Relaxed structures: amorphous Hf78La12Lu10 oxynitride with 50% N

A learned potential made each cell by melting and quenching, and DFT then relaxed it at 0 K.

A cell of the glass, with its volume free (Hf32La5Lu4N31O31), relaxed in r2SCAN+rVV10:
103
Lattice="11.1317 0 0 0 11.1317 0 0 0 11.1317" pbc="T T T"
Lu 9.135 1.349 0.198
Hf 1.137 6.525 0.224
N 10.271 6.582 0.165
N 1.126 8.6 0.381
O 5.871 3.155 0.504
La 1.356 2.099 0.594
O 2.551 4.949 0.725
La 4.243 6.687 0.711
O 6.215 8.413 0.664
Hf 10.178 8.897 0.688
Hf 7.637 6.827 0.759
Hf 3.526 10.349 0.753
N 0.004 4.216 1.404
N 8.61 4.854 1.554
N 2.064 0.129 1.839
N 10.626 1.535 1.834
N 6.065 6.021 1.896
O 7.972 2.094 2.034
N 3.587 8.674 2.019
N 4.95 0.02 2.147
Hf 6.68 4.081 2.054
N 8.853 7.748 2.107
Hf 1.782 4.626 2.526
Hf 10.168 6.152 2.463
N 1.108 6.7 2.478
N 10.787 9.612 2.525
Hf 1.711 8.768 2.755
Hf 9.773 3.121 2.853
La 5.784 8.837 3.006
Hf 6.578 1.023 3.058
O 7.629 10.347 3.153
Hf 0.162 0.257 3.4
Hf 3.312 0.762 3.354
N 2.334 2.691 3.414
N 5.547 2.868 3.418
Hf 9.088 9.016 3.757
O 8.135 4.196 4.037
N 3.043 5.432 4.034
N 0.003 4.593 4.087
O 10.404 7.315 4.342
Hf 3.96 3.643 4.518
N 1.926 10.739 4.459
N 10.379 1.888 4.563
O 4.687 0.026 4.82
N 2.195 8.111 4.841
Hf 1.228 6.352 4.856
O 7.794 7.957 4.972
N 10.073 10.336 5.041
N 7.308 1.414 5.057
O 4.878 8.404 5.133
Hf 0.781 3.056 5.183
Hf 6.836 3.409 5.344
O 5.428 4.988 5.355
Hf 4.137 6.542 5.514
La 8.988 5.889 5.728
Hf 3.299 9.718 5.725
Hf 9.115 0.738 5.88
O 5.014 2.53 6.063
O 2.598 3.514 6.095
La 0.223 8.923 6.346
Hf 5.87 0.574 6.374
O 0.058 6.347 6.611
Lu 6.679 8.527 6.75
O 7.659 10.611 6.812
N 2.714 6.132 6.897
N 7.892 3.947 7.047
O 0.034 3.315 7.086
O 4.915 10.003 7.154
O 5.293 6.941 7.278
N 2.695 1.068 7.462
O 8.093 6.951 7.632
N 2.386 9.238 7.633
Hf 3.707 2.806 7.691
N 9.721 0.97 7.916
Hf 1.174 5.226 8.056
O 5.318 1.209 8.185
Hf 9.335 3.193 8.238
Lu 0.83 1.577 8.461
Lu 6.412 5.385 8.52
Hf 3.615 7.375 8.522
N 10.464 8.883 8.64
Hf 3.702 10.876 8.677
O 2.076 3.485 8.835
O 7.038 9.258 8.771
O 5.253 3.574 8.895
N 10.246 5.065 8.94
Hf 8.863 10.347 8.91
Hf 9.391 7.031 9.184
N 1.739 6.811 9.39
Hf 1.28 9.121 9.501
O 4.837 6.283 9.695
O 1.771 11.123 9.841
Hf 6.042 2.034 10.041
O 8.194 2.966 9.977
N 3.942 9.022 9.981
O 7.87 5.805 10.104
O 7.446 0.298 10.243
O 10.703 2.545 10.194
Hf 6.055 9.772 10.363
N 4.731 0.389 10.479
O 8.535 8.396 10.55
O 9.95 10.629 10.704
Hf 9.738 4.486 10.942

A cell of the glass, with its volume free (Hf32La5Lu4N31O31), relaxed in r2SCAN+rVV10:
103
Lattice="11.1902 0 0 0 11.1902 0 0 0 11.1902" pbc="T T T"
O 2.549 7.198 0.171
N 5.925 7.594 0.246
O 2.967 1.511 0.326
La 8.39 8.184 0.343
N 2.157 9.963 0.408
O 7.872 10.517 0.546
Hf 6.271 5.524 0.622
O 10.458 3.793 0.783
N 7.469 3.61 1.03
La 0.942 2.383 1.329
N 4.732 4.411 1.292
Hf 3.893 0.073 1.529
N 5.669 1.005 1.51
N 9.852 1.057 1.795
Lu 11.103 5.714 1.752
O 1.769 4.699 1.856
N 0.005 8.035 1.913
O 4.264 9.264 1.948
Hf 9.137 2.997 2.119
Hf 5.887 2.871 2.331
O 7.149 6.243 2.314
Hf 3.442 4.961 2.804
Lu 5.883 8.063 2.817
O 8.112 8.826 2.783
O 9.412 4.928 3.028
Lu 8.472 11.122 3.143
O 7.671 1.991 3.244
O 3.88 6.937 3.237
La 2.172 8.777 3.221
O 3.821 2.921 3.292
N 3.089 0.109 3.437
Hf 9.863 8.14 3.492
N 0.103 2.707 3.625
O 0.181 6.352 4.084
O 10.191 9.966 4.085
Hf 7.599 5.546 4.22
Hf 1.678 1.493 4.305
N 6.186 3.973 4.254
O 5.878 9.719 4.364
Hf 10.697 4.293 4.666
O 6.215 6.992 4.754
O 3.323 4.981 4.958
Hf 4.556 11.039 4.964
N 9.008 7.077 5.106
Hf 7.506 2.3 5.32
Hf 4.459 3.278 5.274
N 8.78 4.034 5.398
O 2.595 8.256 5.439
N 8.5 0.501 5.474
N 1.11 0.142 5.613
Lu 4.153 6.824 5.577
N 5.511 1.505 5.707
N 2.527 2.476 5.79
La 7.396 8.745 6.03
Hf 10.414 10.704 6.019
Hf 10.83 6.825 6.087
N 0.297 4.812 6.542
N 0.016 8.732 6.615
N 3.701 10.4 6.687
Hf 2.312 0.91 7.165
Hf 2.135 4.179 7.217
O 6.973 5.809 7.34
O 2.986 6.21 7.322
Hf 1.976 8.908 7.349
O 4.337 3.572 7.418
Hf 8.567 4.598 7.356
O 10.375 1.185 7.505
N 7.5 2.725 7.494
N 9.02 9.958 7.503
O 5.719 8.306 7.577
O 9.72 6.504 7.823
Hf 8.369 0.654 7.895
Hf 5.603 2 7.986
N 1.731 2.442 8.418
Hf 4.79 10.059 8.402
O 1.402 10.592 8.357
N 6.461 0.105 8.527
Hf 9.947 8.561 8.582
O 3.776 0.814 8.784
Hf 6.336 6.822 8.924
Hf 10.986 2.348 8.967
N 9.675 3.993 9.046
N 0.847 7.62 8.984
N 3.479 8.619 9.121
O 8.037 7.933 9.248
Hf 10.993 5.65 9.301
Hf 2.757 6.587 9.302
N 1.661 4.827 9.386
O 4.662 5.779 9.734
N 8.619 1.351 9.94
N 5.936 2.525 9.976
Hf 2.084 0.207 10.129
O 7.324 5.343 10.056
Hf 7.876 3.321 10.173
La 3.741 3.478 10.273
N 10.252 9.428 10.454
N 0.324 1.137 10.551
O 4.883 10.448 10.675
Hf 6.505 0.531 10.775
O 10.494 6.532 11.017
Hf 9.759 0.168 11.149
Hf 0.75 8.42 11.157
Hf 4.081 8.56 11.177

A cell of the glass, with its volume free (Hf32La5Lu4N31O31), relaxed in r2SCAN+rVV10:
103
Lattice="11.257 0 0 0 11.257 0 0 0 11.257" pbc="T T T"
Lu 0.381 7.943 0.018
O 1.612 0.302 0.112
O 3.336 5.551 0.136
O 4.525 2.019 0.289
O 10.583 2.286 0.356
N 8.4 4.445 0.553
Hf 6.353 8.824 0.63
O 7.236 6.871 0.824
O 1.955 3.353 1.023
O 11.191 5.119 1.056
Hf 2.596 1.58 1.323
N 7.515 2.047 1.269
Hf 9.259 6.217 1.3
O 2.081 7.801 1.432
Hf 8.211 0.153 1.511
N 4.913 7.573 1.655
O 10.227 11.1 1.666
O 10.479 7.724 1.876
O 7.83 9.382 1.978
Hf 5.671 1.932 2.189
Hf 0.223 3.385 2.194
N 5.844 4.379 2.405
Hf 7.941 3.778 2.477
N 6.024 11.134 2.482
Hf 6.195 6.479 2.841
N 1.14 1.59 2.854
N 3.773 1.68 3.082
Hf 3.186 7.55 3.073
N 9.705 2.823 3.318
N 8.498 5.707 3.291
Hf 10.933 0.412 3.504
Hf 7.12 9.739 3.883
Hf 4.335 11.057 3.883
O 8.625 0.096 3.951
N 1.135 4.223 4
La 10.806 8.008 4.034
O 0.779 10.08 3.956
N 6.727 2.582 4.13
N 4.36 6.091 4.12
N 3.726 9.157 4.149
N 6.437 7.869 4.378
Lu 10.283 4.638 4.631
Hf 2.25 2.203 4.675
Hf 5.329 4.103 4.654
N 1.862 7.455 4.81
Hf 8.551 2.052 4.965
O 8.678 9.025 5.021
Hf 2.431 5.424 5.22
O 5.823 10.748 5.269
N 2.958 0.273 5.444
N 10.572 0.942 5.516
N 3.585 3.561 5.545
Hf 1.967 9.512 5.58
O 10.414 6.407 5.698
Hf 4.808 7.926 5.685
La 8.085 6.808 5.953
Hf 9.307 10.669 6.06
O 10.939 9.497 6.212
N 9.403 3.573 6.259
O 6.409 4.784 6.263
O 1.238 2.479 6.586
O 3.943 6.375 6.712
Hf 4.53 11.253 6.915
N 8.283 1.16 7.016
O 1.76 5.271 7.112
N 3.945 9.337 7.183
Hf 10.682 2.01 7.346
O 6.23 7.611 7.272
O 1.413 8.901 7.619
Lu 7.705 3.391 7.73
Hf 2.688 3.26 7.872
Hf 5.339 5.641 8.005
O 9.026 10.033 7.968
La 10.885 5.22 8.118
N 9.38 7.256 8.052
Hf 10.632 8.831 8.173
N 3.488 1.292 8.282
Lu 2.49 7.178 8.285
N 5.824 11.155 8.577
Hf 7.812 0.159 8.849
N 4.709 3.779 8.805
O 11.176 0.737 8.861
O 9.532 3.21 8.925
Hf 5.457 8.982 8.947
O 7.177 5.331 8.953
La 2.148 10.671 9.232
N 1.35 3.602 9.286
N 4.568 6.943 9.429
Hf 5.022 1.828 9.528
O 7.087 2.194 9.499
Hf 8.131 7.057 9.605
N 0.902 6.427 9.691
N 7.235 8.835 9.958
O 2.218 8.602 10.097
O 11.014 9.639 10.058
N 8.699 0.345 10.747
O 9.685 7.009 10.749
Hf 8.752 2.72 10.844
N 4.707 9.445 10.796
Hf 10.782 0.337 10.897
Hf 1.511 4.842 10.863
La 5.506 4.882 11.242
Hf 3.599 7.707 11.209

A cell of the glass, with its volume free (Hf32La5Lu4N31O31), relaxed in r2SCAN+rVV10:
103
Lattice="11.1954 0 0 0 11.1954 0 0 0 11.1954" pbc="T T T"
N 4.606 4.516 0.083
Hf 5.659 8.38 0.183
Hf 8.527 5.421 0.393
O 7.649 7.616 0.36
O 7.588 3.436 0.453
N 1.897 3.025 0.72
O 1.21 0.451 0.798
Hf 5.46 0.188 0.986
N 8.778 10.909 1.299
Hf 8.466 1.786 1.447
N 4.138 7.665 1.416
O 1.711 6.268 1.54
O 10.451 1.941 1.608
Hf 2.935 1.493 1.712
Hf 5.641 3.882 1.698
N 10.783 8.867 1.687
N 3.506 10.721 1.66
O 7.009 5.41 1.868
Hf 10.855 10.943 1.855
O 9.747 5.91 2.008
O 6.055 9.653 1.986
La 0.346 4.149 2.085
La 8.378 8.838 2.246
N 5.132 1.819 2.323
Hf 3.942 9.232 2.874
Hf 3.419 6.377 3.018
Lu 0.49 7.341 2.997
N 4.386 4.584 3.151
N 7.814 2.445 3.302
O 2.099 2.078 3.472
N 2.25 8.393 3.723
O 11.009 11.159 3.74
La 8.042 5.812 3.871
N 1.743 5.31 4.048
N 10.696 3.309 4.146
Hf 6.151 1.505 4.186
N 5.013 7.429 4.199
Hf 3.086 3.678 4.481
O 8.064 8.195 4.595
O 10.438 6.77 4.717
Hf 0.613 1.475 4.805
O 6.863 10.919 4.775
O 4.195 10.041 4.938
Hf 8.963 2.739 5.063
Hf 6.09 8.922 5.116
O 4.435 1.932 5.324
Hf 0.151 4.908 5.394
O 6.709 5.361 5.591
Hf 2.339 9.187 5.639
O 9.149 4.627 5.79
O 1.432 3.15 5.851
N 1.716 0.097 5.972
O 10.023 1.308 6.015
N 7.071 2.23 6.029
Hf 4.867 6.326 6.042
Hf 9.613 8.144 6.062
N 3.891 4.462 6.169
O 3.047 7.373 6.401
O 0.424 8.672 6.635
O 8.946 9.942 6.625
Hf 7.568 0.298 6.764
Hf 3.621 0.423 6.783
N 5.876 8.025 6.844
Hf 5.304 3.126 6.926
Hf 7.862 5.206 7.366
N 0.578 5.475 7.406
N 8.818 6.983 7.468
Lu 2.241 3.951 7.624
N 5.713 11.118 7.57
O 5.764 5.077 7.705
La 11.008 10.93 7.662
N 3.232 9.812 7.835
Lu 1.653 7.323 7.975
N 3.823 2.119 8.109
O 9.149 3.763 8.242
Hf 5.163 9.185 8.4
O 8.399 0.783 8.523
O 6.368 2.837 8.806
Hf 10.704 4.799 9.104
O 3.252 5.201 9.174
O 0.914 0.616 9.426
Hf 5.373 1.078 9.41
N 1.039 3.45 9.421
Hf 8.463 7.636 9.396
O 7.237 9.292 9.455
Hf 5.481 5.463 9.63
N 7.566 5.6 9.635
Hf 8.176 2.709 9.749
N 4.939 7.394 9.771
N 9.911 9.326 9.785
N 1.683 8.031 10.076
N 10.084 6.484 10.296
Hf 8.47 10.772 10.255
Hf 3.143 3.279 10.364
N 5.013 10.177 10.42
La 2.558 10.33 10.41
O 9.569 1.381 10.5
Hf 0.312 2.019 10.745
N 6.943 1.053 10.893
N 4.016 1.489 10.937
O 9.891 3.883 10.871
Hf 11.062 8.114 10.932
Lu 2.987 6.573 11.028

A cell of the glass, with its volume free (Hf32La5Lu4N31O31), relaxed in r2SCAN+rVV10:
103
Lattice="11.2185 0 0 0 11.2185 0 0 0 11.2185" pbc="T T T"
O 4.525 5.764 0.022
O 2.939 8.368 0.04
O 4.006 2.906 0.117
O 0.062 0.969 0.239
O 1.68 5.973 0.598
Hf 10.453 2.991 0.738
Hf 7.911 5.784 0.704
Hf 4.368 1.032 0.905
Hf 7.556 0.639 1.022
N 10.561 8.311 0.96
La 1.116 10.152 1.011
Hf 5.247 4.227 1.161
N 9.707 5.009 1.203
Hf 3.34 6.828 1.301
Hf 11.132 6.381 1.538
Hf 6.1 8.947 1.601
O 8.984 1.818 1.746
Hf 2.03 3.672 1.778
O 7.698 7.647 1.881
O 6.035 1.759 1.955
O 3.052 1.881 2.301
O 4.644 10.399 2.319
N 3.731 4.946 2.446
O 6.501 5.34 2.434
N 7.404 10.345 2.368
Hf 9.171 9.063 2.46
N 0.323 2.662 2.585
O 4.788 7.751 2.652
O 2.173 7.861 2.783
O 0.981 5.151 2.997
O 10.322 10.644 3.123
O 10.555 7.196 3.315
N 1.848 10.546 3.444
Hf 9.919 1.38 3.53
Hf 3.45 9.319 3.631
Hf 4.88 5.796 4.001
Hf 2.315 1.285 4.112
La 6.207 0.391 4.234
La 8.44 6.264 4.177
O 8.734 8.611 4.345
Hf 0.163 3.75 4.418
O 9.376 3.973 4.4
Hf 1.205 6.828 4.369
O 8.266 1.52 4.727
N 0.072 1.582 5.013
Hf 0.34 10.209 4.954
N 4.062 0.878 5.103
N 5.65 4.368 5.22
N 2.212 3.119 5.319
N 3.134 6.352 5.272
O 6.117 7.095 5.385
N 0.372 5.434 5.641
N 4.038 9.233 5.605
Lu 7.691 3.558 5.827
N 0.771 8.285 5.843
N 7.19 10.286 6.059
Hf 8.751 8.893 6.343
N 1.616 11.05 6.25
Lu 4.486 2.684 6.364
N 8.998 6.771 6.418
N 9.996 10.472 6.389
Hf 2.206 4.744 6.557
Hf 8.485 0.674 6.718
O 6.535 1.958 6.731
Hf 5.762 8.796 6.704
Hf 1.223 1.8 6.925
Hf 2.898 7.835 6.873
Hf 3.557 11.03 6.914
Hf 5.375 5.641 6.999
O 9.127 2.742 7.245
Hf 10.958 6.667 7.155
N 3.932 4.408 7.691
N 4.625 7.399 7.826
N 3.077 1.499 7.938
N 7.06 4.851 7.866
N 1.116 3.669 8.038
O 1.714 6.475 7.959
Lu 0.398 10.006 7.958
O 7.467 8.505 8.103
O 10.212 8.264 8.342
O 2.489 9.405 8.273
N 5.119 10.235 8.297
Hf 8.212 6.431 8.38
N 0.036 1.132 8.525
Hf 10.394 3.411 8.626
O 10.033 5.413 8.565
N 8.102 0.479 8.709
La 6.997 2.714 9.185
Hf 6.859 10.234 9.388
La 2.66 5.013 9.691
Hf 3.792 9.581 9.881
Hf 9.886 0.563 9.96
Lu 1.839 1.645 9.963
O 11.143 10.013 10.037
N 9.314 2.596 10.215
N 8.326 6.977 10.367
Hf 9.618 8.614 10.409
O 6.093 0.698 10.772
O 5.642 9.2 10.906
N 3.051 11.2 10.904
N 8.514 10.265 11.011
N 1.141 3.458 11.145
O 6.888 4.219 11.156

A cell of the glass, with its volume free (Hf32La5Lu4N31O31), relaxed in r2SCAN+rVV10:
103
Lattice="11.4091 0 0 0 11.4091 0 0 0 11.4091" pbc="T T T"
O 11.082 1.792 0.162
N 6.468 10.201 0.234
Lu 7.859 6.785 0.389
Hf 1.666 1.213 0.515
Hf 2.083 7.412 0.535
O 9.671 10.9 0.487
O 0.769 5.497 0.662
O 7.142 4.685 0.82
O 8.509 2.228 1.196
Hf 5.06 5.135 1.228
O 3.108 5.73 1.297
Hf 5.151 0.134 1.362
N 1.989 3.108 1.367
O 9.033 8.46 1.439
N 3.51 8.929 1.36
N 5.846 7.126 1.491
Hf 8.083 10.17 1.507
N 0.516 8.575 1.569
N 3.191 0.507 1.845
Hf 10.156 1.202 1.946
O 9.338 5.913 2.01
Hf 8.709 3.977 2.18
O 0.544 0.319 2.303
Hf 1.84 10.07 2.271
Hf 0.79 4.423 2.523
O 4.776 3.657 2.562
Hf 10.543 7.423 2.689
N 10.565 3.145 2.832
O 6.024 10.052 2.8
O 5.824 1.234 2.888
Hf 3.263 2.354 2.936
Hf 4.955 8.238 2.9
N 8.753 11.338 3.06
N 0.556 6.263 3.52
O 2.026 3.684 3.92
N 7.8 3.947 3.909
O 3.622 7.176 3.947
Hf 6.031 2.993 4.157
N 1.77 9.463 4.17
N 9.641 8.148 4.357
O 6.088 7.677 4.545
Hf 6.399 11.258 4.49
Hf 9.509 10.282 4.618
La 7.715 6.199 4.688
Hf 1.758 7.418 4.656
N 3.835 1.975 4.894
La 10.533 2.88 5.363
N 5.354 4.527 5.442
O 7.819 10.376 5.589
O 4.868 10.753 5.606
N 10.488 0.242 5.714
N 6.523 1.606 5.651
Hf 3.163 3.721 5.789
Lu 4.655 6.556 5.785
O 2.579 5.765 5.934
N 10.387 5.101 6.081
La 1.33 10.838 6.052
Hf 10.207 7.247 6.158
N 0.767 7.649 6.477
N 1.21 3.375 6.566
Hf 4.585 1.03 6.662
Lu 6.385 3.444 7.142
Hf 0.906 5.377 7.205
N 8.014 6.503 7.198
La 8.413 0.502 7.345
O 8.567 3.102 7.311
O 9.695 8.745 7.422
O 2.785 0.585 7.595
N 3.895 3.048 7.667
O 4.504 6.668 7.809
Hf 9.188 5.001 7.863
O 1.614 9.726 8.114
N 10.789 6.362 8.241
N 5.937 1.336 8.404
Hf 1.748 2.588 8.38
Hf 0.122 8.414 8.485
O 0.218 1.269 8.565
O 7.371 9.977 8.614
Hf 8.111 8.08 8.738
O 6.26 4.227 9.093
N 1.336 4.47 9.267
Hf 5.12 5.986 9.446
Hf 2.546 10.938 9.395
O 10.522 9.966 9.457
O 8.748 0.949 9.634
Hf 4.632 2.602 9.636
Hf 6.158 11.115 9.739
O 9.24 4.602 9.911
N 4.369 10.163 9.869
Hf 10.67 0.451 10.083
N 6.481 7.376 10.051
N 2.756 1.889 10.201
Lu 10.981 5.833 10.286
N 9.363 7.65 10.331
N 0.795 7.799 10.367
La 7.825 2.897 10.475
O 3.707 7.116 10.562
N 4.401 4.356 10.836
N 1.162 10.88 10.926
O 5.627 1.368 11.158
Hf 2.345 4.296 11.163
Hf 5.005 8.587 11.15
Hf 10.68 9.013 11.291
